Relaxed structures from a DFT study of the etch step (*Si)2(*SiCl)Si• + CHF3(g) → (*Si)2(*SiCl)SiF + CHF2(g) (the dangling bond taking F from CHF3) on Si(100)-(2×1), with one Cl on each dimer atom

They can include metastable forms, forms that only their symmetry keeps from distorting, and reference structures, such as a clean host or a free molecule. Many lattices were held, and may come from another functional. Learned potentials proposed many of the starting structures, and made any amorphous part.

A slab (1 C, 7 Cl, 3 F, 17 H and 56 Si atoms, net moment 1 μB), relaxed in r2SCAN+rVV10 with the first 32 atoms held:
84
Lattice="10.8715 0 0 0 10.8715 0 0 0 27.5" pbc="T T F"
H 0.805 0.805 6.004
H 6.24 0.804 6
H 1.913 1.913 6.004
H 7.35 1.914 6
H 3.523 3.523 6.004
H 8.958 3.522 6
H 4.63 4.63 6.004
H 10.068 4.632 6
H 0.804 6.24 6
H 6.241 6.241 6.004
H 1.914 7.35 6
H 7.348 7.348 6.004
H 3.522 8.958 6
H 8.959 8.959 6.004
H 4.632 10.068 6
H 10.066 10.066 6.004
Si 0 0 6.927
Si 5.436 0 6.927
Si 2.718 2.718 6.927
Si 8.154 2.718 6.927
Si 0 5.436 6.927
Si 5.436 5.436 6.927
Si 2.718 8.154 6.927
Si 8.154 8.154 6.927
Si 4.077 1.359 8.286
Si 9.513 1.359 8.286
Si 1.359 4.077 8.286
Si 6.795 4.077 8.286
Si 4.077 6.795 8.286
Si 9.513 6.795 8.286
Si 1.359 9.513 8.286
Si 6.795 9.513 8.286
Si 8.13 0.024 9.641
Si 5.454 2.698 9.643
Si 10.851 2.739 9.64
Si 8.179 5.413 9.638
Si 2.697 5.457 9.641
Si 0.02 8.133 9.641
Si 5.416 8.175 9.64
Si 2.741 10.848 9.639
Si 1.36 1.356 10.914
Si 4.074 4.078 10.924
Si 6.8 6.795 10.914
Si 9.51 9.514 10.919
Si 6.792 1.361 11.075
Si 9.513 4.075 11.073
Si 1.358 6.795 11.071
Si 4.079 9.513 11.072
Si 10.87 0.004 12.234
Si 2.712 2.717 12.24
Si 5.438 5.439 12.236
Si 8.149 8.157 12.239
Si 5.433 0.002 12.473
Si 8.151 2.721 12.47
Si 10.87 5.437 12.468
Si 2.717 8.156 12.463
Si 9.576 1.295 13.716
Si 4.006 1.427 13.72
Si 1.421 4.017 13.72
Si 6.727 4.145 13.718
Si 4.141 6.734 13.708
Si 9.445 6.863 13.715
Si 6.857 9.449 13.724
Si 1.294 9.582 13.711
Si 2.211 0.504 14.93
Si 0.503 2.215 14.925
Si 4.926 3.227 14.928
Si 3.237 4.923 14.875
Si 7.649 5.944 14.924
Si 5.932 7.65 14.931
Si 10.368 8.663 14.917
Si 8.658 10.372 14.926
Cl 2.699 0.006 16.865
Cl 0.02 2.705 16.873
Cl 5.442 2.707 16.854
Cl 8.155 5.444 16.862
Cl 5.408 8.108 16.868
Cl 0.007 8.179 16.857
Cl 8.172 10.864 16.864
F 1.999 5.461 17.81
H 0.053 5.481 18.301
C 1.045 5.498 18.759
F 1.221 6.615 19.475
F 1.219 4.445 19.564

A slab (1 C, 7 Cl, 3 F, 17 H and 56 Si atoms, net moment 1 μB), relaxed in r2SCAN+rVV10 with the first 32 atoms held:
84
Lattice="10.8715 0 0 0 10.8715 0 0 0 27.5" pbc="T T F"
H 0.805 0.805 6.004
H 6.24 0.804 6
H 1.913 1.913 6.004
H 7.35 1.914 6
H 3.523 3.523 6.004
H 8.958 3.522 6
H 4.63 4.63 6.004
H 10.068 4.632 6
H 0.804 6.24 6
H 6.241 6.241 6.004
H 1.914 7.35 6
H 7.348 7.348 6.004
H 3.522 8.958 6
H 8.959 8.959 6.004
H 4.632 10.068 6
H 10.066 10.066 6.004
Si 0 0 6.927
Si 5.436 0 6.927
Si 2.718 2.718 6.927
Si 8.154 2.718 6.927
Si 0 5.436 6.927
Si 5.436 5.436 6.927
Si 2.718 8.154 6.927
Si 8.154 8.154 6.927
Si 4.077 1.359 8.286
Si 9.513 1.359 8.286
Si 1.359 4.077 8.286
Si 6.795 4.077 8.286
Si 4.077 6.795 8.286
Si 9.513 6.795 8.286
Si 1.359 9.513 8.286
Si 6.795 9.513 8.286
Si 8.131 0.022 9.64
Si 5.458 2.694 9.641
Si 10.85 2.74 9.64
Si 8.175 5.414 9.641
Si 2.696 5.457 9.64
Si 0.021 8.132 9.641
Si 5.414 8.176 9.64
Si 2.739 10.852 9.641
Si 1.361 1.363 10.92
Si 4.077 4.075 10.916
Si 6.793 6.794 10.918
Si 9.511 9.513 10.918
Si 6.795 1.358 11.075
Si 9.512 4.076 11.073
Si 1.358 6.794 11.072
Si 4.079 9.515 11.071
Si 0 0.002 12.235
Si 2.721 2.721 12.243
Si 5.436 5.431 12.237
Si 8.15 8.154 12.239
Si 5.437 -0.001 12.473
Si 8.155 2.716 12.47
Si -0.001 5.435 12.467
Si 2.72 8.156 12.462
Si 9.579 1.291 13.72
Si 4.014 1.425 13.722
Si 1.423 4.016 13.722
Si 6.73 4.138 13.719
Si 4.141 6.731 13.711
Si 9.446 6.859 13.714
Si 6.861 9.446 13.726
Si 1.295 9.58 13.709
Si 2.215 0.501 14.929
Si 0.507 2.213 14.926
Si 4.932 3.223 14.934
Si 3.227 4.934 14.925
Si 7.65 5.938 14.926
Si 5.935 7.644 14.929
Si 10.375 8.653 14.921
Si 8.663 10.364 14.934
F 2.854 5.33 16.433
Cl 0.038 8.137 16.84
Cl 2.703 0.003 16.862
Cl 0.026 2.718 16.861
Cl 5.409 2.745 16.878
Cl 8.147 5.442 16.863
Cl 5.406 8.105 16.862
Cl 8.17 10.86 16.868
C 1.011 5.479 18.797
H 10.81 5.535 18.991
F 1.684 6.576 19.137
F 1.599 4.392 19.289

A slab (1 C, 7 Cl, 3 F, 17 H and 56 Si atoms, net moment 1 μB), relaxed in r2SCAN+rVV10 with the first 32 atoms held:
84
Lattice="10.8715 0 0 0 10.8715 0 0 0 27.5" pbc="T T F"
H 0.805 0.805 6.004
H 6.24 0.804 6
H 1.913 1.913 6.004
H 7.35 1.914 6
H 3.523 3.523 6.004
H 8.958 3.522 6
H 4.63 4.63 6.004
H 10.068 4.632 6
H 0.804 6.24 6
H 6.241 6.241 6.004
H 1.914 7.35 6
H 7.348 7.348 6.004
H 3.522 8.958 6
H 8.959 8.959 6.004
H 4.632 10.068 6
H 10.066 10.066 6.004
Si 0 0 6.927
Si 5.436 0 6.927
Si 2.718 2.718 6.927
Si 8.154 2.718 6.927
Si 0 5.436 6.927
Si 5.436 5.436 6.927
Si 2.718 8.154 6.927
Si 8.154 8.154 6.927
Si 4.077 1.359 8.286
Si 9.513 1.359 8.286
Si 1.359 4.077 8.286
Si 6.795 4.077 8.286
Si 4.077 6.795 8.286
Si 9.513 6.795 8.286
Si 1.359 9.513 8.286
Si 6.795 9.513 8.286
Si 8.129 0.024 9.641
Si 5.455 2.698 9.643
Si 10.85 2.739 9.64
Si 8.178 5.412 9.639
Si 2.696 5.457 9.641
Si 0.02 8.133 9.641
Si 5.415 8.175 9.64
Si 2.742 10.847 9.639
Si 1.359 1.356 10.914
Si 4.073 4.078 10.923
Si 6.797 6.793 10.914
Si 9.509 9.513 10.917
Si 6.791 1.359 11.077
Si 9.512 4.073 11.074
Si 1.358 6.795 11.072
Si 4.08 9.513 11.074
Si 10.869 0.001 12.234
Si 2.713 2.717 12.239
Si 5.437 5.437 12.238
Si 8.147 8.157 12.236
Si 5.432 0.001 12.476
Si 8.15 2.719 12.472
Si 10.869 5.437 12.466
Si 2.717 8.155 12.465
Si 9.575 1.291 13.717
Si 4.005 1.427 13.722
Si 1.421 4.016 13.717
Si 6.724 4.143 13.721
Si 4.14 6.732 13.713
Si 9.44 6.859 13.709
Si 6.857 9.445 13.726
Si 1.292 9.58 13.712
Si 2.208 0.502 14.931
Si 0.5 2.216 14.923
Si 4.925 3.224 14.935
Si 3.235 4.923 14.886
Si 7.65 5.939 14.928
Si 5.934 7.645 14.934
Si 10.368 8.653 14.916
Si 8.659 10.365 14.932
Cl 0.005 8.137 16.847
Cl -0.001 2.723 16.859
Cl 5.445 2.692 16.852
Cl 8.174 5.439 16.856
Cl 5.409 8.108 16.867
Cl 2.693 10.869 16.864
Cl 8.176 10.85 16.871
H 1.192 5.416 17.342
F 2.575 4.352 18.333
C 1.762 5.418 18.275
F 2.518 6.523 18.363
F 0.938 5.381 19.328

A slab (1 C, 7 Cl, 3 F, 17 H and 56 Si atoms, net moment 1 μB), relaxed in r2SCAN+rVV10 with the first 32 atoms held:
84
Lattice="10.8715 0 0 0 10.8715 0 0 0 27.5" pbc="T T F"
H 0.805 0.805 6.004
H 6.24 0.804 6
H 1.913 1.913 6.004
H 7.35 1.914 6
H 3.523 3.523 6.004
H 8.958 3.522 6
H 4.63 4.63 6.004
H 10.068 4.632 6
H 0.804 6.24 6
H 6.241 6.241 6.004
H 1.914 7.35 6
H 7.348 7.348 6.004
H 3.522 8.958 6
H 8.959 8.959 6.004
H 4.632 10.068 6
H 10.066 10.066 6.004
Si 0 0 6.927
Si 5.436 0 6.927
Si 2.718 2.718 6.927
Si 8.154 2.718 6.927
Si 0 5.436 6.927
Si 5.436 5.436 6.927
Si 2.718 8.154 6.927
Si 8.154 8.154 6.927
Si 4.077 1.359 8.286
Si 9.513 1.359 8.286
Si 1.359 4.077 8.286
Si 6.795 4.077 8.286
Si 4.077 6.795 8.286
Si 9.513 6.795 8.286
Si 1.359 9.513 8.286
Si 6.795 9.513 8.286
Si 8.13 0.023 9.641
Si 5.454 2.699 9.642
Si 10.851 2.739 9.64
Si 8.178 5.413 9.64
Si 2.695 5.458 9.641
Si 0.021 8.133 9.64
Si 5.415 8.175 9.64
Si 2.741 10.847 9.64
Si 1.359 1.357 10.915
Si 4.074 4.079 10.922
Si 6.797 6.795 10.915
Si 9.511 9.513 10.917
Si 6.792 1.361 11.074
Si 9.514 4.074 11.074
Si 1.358 6.796 11.073
Si 4.08 9.511 11.075
Si 10.869 0.003 12.236
Si 2.714 2.718 12.238
Si 5.433 5.441 12.238
Si 8.151 8.155 12.236
Si 5.433 0.003 12.473
Si 8.15 2.72 12.47
Si 0 5.437 12.469
Si 2.717 8.154 12.469
Si 9.574 1.293 13.718
Si 4.004 1.426 13.719
Si 1.426 4.017 13.719
Si 6.724 4.147 13.714
Si 4.136 6.728 13.721
Si 9.442 6.858 13.715
Si 6.862 9.45 13.719
Si 1.293 9.582 13.713
Si 2.204 0.509 14.93
Si 0.497 2.223 14.923
Si 4.933 3.22 14.93
Si 3.235 4.918 14.902
Si 7.642 5.943 14.927
Si 5.934 7.655 14.923
Si 10.372 8.651 14.919
Si 8.664 10.362 14.932
Cl 5.497 2.654 16.829
Cl 0.021 8.124 16.842
Cl 2.686 0.02 16.872
Cl 0.001 2.751 16.851
Cl 8.118 5.446 16.868
Cl 5.428 8.154 16.857
Cl 8.187 10.844 16.876
F 2.187 6.004 18.188
F 4.277 5.456 18.416
F 2.741 3.922 18.461
C 3.032 5.178 18.823
H 2.945 5.298 19.906

A slab (1 C, 7 Cl, 3 F, 17 H and 56 Si atoms, net moment 1 μB), relaxed in r2SCAN+rVV10 with the first 32 atoms held:
84
Lattice="10.8715 0 0 0 10.8715 0 0 0 27.5" pbc="T T F"
H 0.805 0.805 6.004
H 6.24 0.804 6
H 1.913 1.913 6.004
H 7.35 1.914 6
H 3.523 3.523 6.004
H 8.958 3.522 6
H 4.63 4.63 6.004
H 10.068 4.632 6
H 0.804 6.24 6
H 6.241 6.241 6.004
H 1.914 7.35 6
H 7.348 7.348 6.004
H 3.522 8.958 6
H 8.959 8.959 6.004
H 4.632 10.068 6
H 10.066 10.066 6.004
Si 0 0 6.927
Si 5.436 0 6.927
Si 2.718 2.718 6.927
Si 8.154 2.718 6.927
Si 0 5.436 6.927
Si 5.436 5.436 6.927
Si 2.718 8.154 6.927
Si 8.154 8.154 6.927
Si 4.077 1.359 8.286
Si 9.513 1.359 8.286
Si 1.359 4.077 8.286
Si 6.795 4.077 8.286
Si 4.077 6.795 8.286
Si 9.513 6.795 8.286
Si 1.359 9.513 8.286
Si 6.795 9.513 8.286
Si 8.129 0.024 9.641
Si 5.455 2.699 9.643
Si 10.85 2.739 9.64
Si 8.178 5.413 9.639
Si 2.696 5.458 9.641
Si 0.02 8.133 9.64
Si 5.415 8.175 9.64
Si 2.741 10.847 9.639
Si 1.36 1.356 10.915
Si 4.074 4.079 10.923
Si 6.797 6.794 10.915
Si 9.51 9.514 10.917
Si 6.791 1.36 11.076
Si 9.512 4.074 11.074
Si 1.358 6.796 11.072
Si 4.079 9.513 11.074
Si 10.869 0.003 12.235
Si 2.715 2.717 12.239
Si 5.435 5.44 12.239
Si 8.149 8.158 12.236
Si 5.433 0.002 12.475
Si 8.149 2.721 12.472
Si 10.87 5.437 12.466
Si 2.717 8.155 12.466
Si 9.575 1.294 13.717
Si 4.006 1.427 13.722
Si 1.422 4.016 13.716
Si 6.723 4.145 13.72
Si 4.139 6.734 13.718
Si 9.442 6.86 13.71
Si 6.858 9.447 13.723
Si 1.292 9.581 13.712
Si 2.209 0.503 14.931
Si 0.502 2.218 14.922
Si 4.925 3.226 14.935
Si 3.233 4.923 14.888
Si 7.649 5.941 14.927
Si 5.935 7.65 14.934
Si 10.368 8.654 14.917
Si 8.66 10.367 14.93
Cl 0.004 8.14 16.85
Cl 2.69 0 16.865
Cl 0.013 2.729 16.862
Cl 5.448 2.694 16.852
Cl 8.161 5.44 16.857
Cl 5.427 8.124 16.868
Cl 8.175 10.859 16.867
H 1.118 5.369 17.619
F 2.698 6.517 18.088
F 2.674 4.367 18.395
C 1.908 5.468 18.368
F 1.384 5.649 19.585

A slab (1 C, 7 Cl, 3 F, 17 H and 56 Si atoms, net moment 1 μB), relaxed in r2SCAN+rVV10 with the first 32 atoms held:
84
Lattice="10.8715 0 0 0 10.8715 0 0 0 27.5" pbc="T T F"
H 0.805 0.805 6.004
H 6.24 0.804 6
H 1.913 1.913 6.004
H 7.35 1.914 6
H 3.523 3.523 6.004
H 8.958 3.522 6
H 4.63 4.63 6.004
H 10.068 4.632 6
H 0.804 6.24 6
H 6.241 6.241 6.004
H 1.914 7.35 6
H 7.348 7.348 6.004
H 3.522 8.958 6
H 8.959 8.959 6.004
H 4.632 10.068 6
H 10.066 10.066 6.004
Si 0 0 6.927
Si 5.436 0 6.927
Si 2.718 2.718 6.927
Si 8.154 2.718 6.927
Si 0 5.436 6.927
Si 5.436 5.436 6.927
Si 2.718 8.154 6.927
Si 8.154 8.154 6.927
Si 4.077 1.359 8.286
Si 9.513 1.359 8.286
Si 1.359 4.077 8.286
Si 6.795 4.077 8.286
Si 4.077 6.795 8.286
Si 9.513 6.795 8.286
Si 1.359 9.513 8.286
Si 6.795 9.513 8.286
Si 8.13 0.024 9.641
Si 5.455 2.698 9.643
Si 10.85 2.739 9.64
Si 8.178 5.413 9.639
Si 2.696 5.457 9.641
Si 0.02 8.133 9.641
Si 5.416 8.175 9.64
Si 2.742 10.847 9.639
Si 1.359 1.356 10.912
Si 4.075 4.079 10.922
Si 6.798 6.795 10.916
Si 9.509 9.514 10.918
Si 6.793 1.36 11.076
Si 9.513 4.075 11.073
Si 1.359 6.795 11.071
Si 4.08 9.512 11.074
Si 10.87 0.003 12.233
Si 2.716 2.716 12.235
Si 5.437 5.439 12.238
Si 8.149 8.158 12.239
Si 5.434 0.001 12.474
Si 8.151 2.721 12.47
Si -0.001 5.437 12.466
Si 2.718 8.153 12.466
Si 9.576 1.295 13.716
Si 4.008 1.428 13.717
Si 1.424 4.015 13.712
Si 6.727 4.145 13.719
Si 4.14 6.73 13.717
Si 9.446 6.862 13.712
Si 6.856 9.448 13.727
Si 1.294 9.581 13.708
Si 2.214 0.501 14.925
Si 0.507 2.214 14.917
Si 4.926 3.228 14.931
Si 3.232 4.92 14.888
Si 7.653 5.942 14.924
Si 5.935 7.646 14.935
Si 10.369 8.662 14.915
Si 8.659 10.37 14.928
Cl 2.709 0 16.856
Cl 0.034 2.721 16.863
Cl 5.445 2.701 16.853
Cl 8.173 5.442 16.857
Cl 5.417 8.1 16.873
Cl 0.004 8.181 16.855
Cl 8.18 10.864 16.867
F 2.399 5.992 17.926
H 0.486 5.386 18.017
C 1.351 5.57 18.658
F 1.716 4.455 19.3
F 1.074 6.513 19.568
